Relaxed structures from a DFT study of CH3CNHCH3 adsorbed on Rh(111)

They can include metastable forms and reference structures, such as a clean host or a free molecule. Learned potentials proposed many of the starting structures, and made any amorphous part.

A slab (C3H7NRh64), relaxed in rev-vdW-DF2 with the first 32 atoms held:
75
Lattice="10.7803 0 0 -5.3901 9.336 0 0 0 25" pbc="T T F"
Rh 0 1.556 6
Rh 2.695 1.556 6
Rh 5.39 1.556 6
Rh 8.085 1.556 6
Rh -1.347 3.89 6
Rh 1.347 3.89 6
Rh 4.043 3.89 6
Rh 6.738 3.89 6
Rh -2.695 6.224 6
Rh 0 6.224 6
Rh 2.695 6.224 6
Rh 5.39 6.224 6
Rh -4.043 8.558 6
Rh -1.348 8.558 6
Rh 1.348 8.558 6
Rh 4.043 8.558 6
Rh 1.347 0.778 8.2
Rh 4.043 0.778 8.2
Rh 6.738 0.778 8.2
Rh 9.433 0.778 8.2
Rh 0 3.112 8.2
Rh 2.695 3.112 8.2
Rh 5.39 3.112 8.2
Rh 8.085 3.112 8.2
Rh -1.347 5.446 8.2
Rh 1.347 5.446 8.2
Rh 4.043 5.446 8.2
Rh 6.738 5.446 8.2
Rh -2.695 7.78 8.2
Rh 0 7.78 8.2
Rh 2.695 7.78 8.2
Rh 5.39 7.78 8.2
Rh 2.688 0.004 10.37
Rh 5.385 -0.001 10.367
Rh 8.075 0.006 10.372
Rh 10.771 0.01 10.361
Rh -1.348 2.345 10.372
Rh 4.035 2.338 10.364
Rh 6.736 2.339 10.367
Rh 1.339 2.351 10.381
Rh -2.692 4.672 10.366
Rh -0.015 4.676 10.366
Rh 2.674 4.665 10.381
Rh 5.383 4.672 10.369
Rh -4.043 7.003 10.363
Rh -1.347 6.997 10.368
Rh 1.338 6.997 10.372
Rh 4.028 7.005 10.363
Rh -0.01 1.544 12.523
Rh 2.697 1.546 12.533
Rh 5.387 1.558 12.53
Rh 8.082 1.576 12.538
Rh 4.055 3.893 12.529
Rh 6.727 3.893 12.534
Rh 2.702 6.24 12.521
Rh 5.373 6.235 12.53
Rh -2.747 6.254 12.516
Rh -4.062 8.569 12.531
Rh -1.356 8.565 12.535
Rh 1.327 8.552 12.537
Rh 4.03 8.566 12.532
Rh -1.361 3.913 12.643
Rh 1.373 3.88 12.598
Rh -0.025 6.223 12.651
C -0.49 4.944 14.183
N 0.728 4.205 14.579
H 0.468 3.277 14.944
H -2.267 5.872 15.008
H 1.898 5.869 15.133
C -1.326 5.414 15.352
C 1.653 4.871 15.527
H 2.572 4.276 15.599
H -1.587 4.563 16.01
H -0.789 6.169 15.953
H 1.188 4.968 16.521

A slab (C3H7NRh64), relaxed in rev-vdW-DF2 with the first 32 atoms held:
75
Lattice="10.7803 0 0 -5.3901 9.336 0 0 0 25" pbc="T T F"
Rh 0 1.556 6
Rh 2.695 1.556 6
Rh 5.39 1.556 6
Rh 8.085 1.556 6
Rh -1.347 3.89 6
Rh 1.347 3.89 6
Rh 4.043 3.89 6
Rh 6.738 3.89 6
Rh -2.695 6.224 6
Rh 0 6.224 6
Rh 2.695 6.224 6
Rh 5.39 6.224 6
Rh -4.043 8.558 6
Rh -1.348 8.558 6
Rh 1.348 8.558 6
Rh 4.043 8.558 6
Rh 1.347 0.778 8.2
Rh 4.043 0.778 8.2
Rh 6.738 0.778 8.2
Rh 9.433 0.778 8.2
Rh 0 3.112 8.2
Rh 2.695 3.112 8.2
Rh 5.39 3.112 8.2
Rh 8.085 3.112 8.2
Rh -1.347 5.446 8.2
Rh 1.347 5.446 8.2
Rh 4.043 5.446 8.2
Rh 6.738 5.446 8.2
Rh -2.695 7.78 8.2
Rh 0 7.78 8.2
Rh 2.695 7.78 8.2
Rh 5.39 7.78 8.2
Rh -0.006 0.018 10.383
Rh 2.685 0.006 10.362
Rh 5.384 0.005 10.365
Rh 8.085 0.002 10.361
Rh -1.344 2.332 10.379
Rh 1.329 2.33 10.383
Rh 4.03 2.338 10.366
Rh 6.738 2.338 10.366
Rh -0.002 4.668 10.361
Rh 2.685 4.665 10.369
Rh 5.383 4.672 10.367
Rh 8.082 4.666 10.366
Rh -1.355 7.005 10.365
Rh 1.342 7.005 10.366
Rh 4.04 7.012 10.37
Rh 6.728 7.011 10.366
Rh 2.697 1.561 12.527
Rh 5.378 1.562 12.534
Rh 8.056 1.556 12.521
Rh -1.362 3.916 12.52
Rh 1.338 3.903 12.533
Rh 4.035 3.895 12.534
Rh 6.725 3.898 12.537
Rh -2.706 6.231 12.534
Rh -0.009 6.233 12.531
Rh 2.686 6.229 12.535
Rh 5.382 6.228 12.534
Rh -4.046 8.554 12.527
Rh -1.355 8.562 12.53
Rh 1.335 8.562 12.531
Rh 4.026 8.559 12.533
Rh -0.013 1.562 12.752
C -0.106 1.613 14.7
H 8.967 2.667 14.744
H 1.707 0.474 14.992
N -1.096 2.226 15.338
C 0.927 0.972 15.581
H 0.456 0.223 16.243
H 1.408 1.733 16.222
C -1.272 2.341 16.783
H 8.597 2.921 16.968
H 9.402 1.351 17.249
H -0.42 2.861 17.244
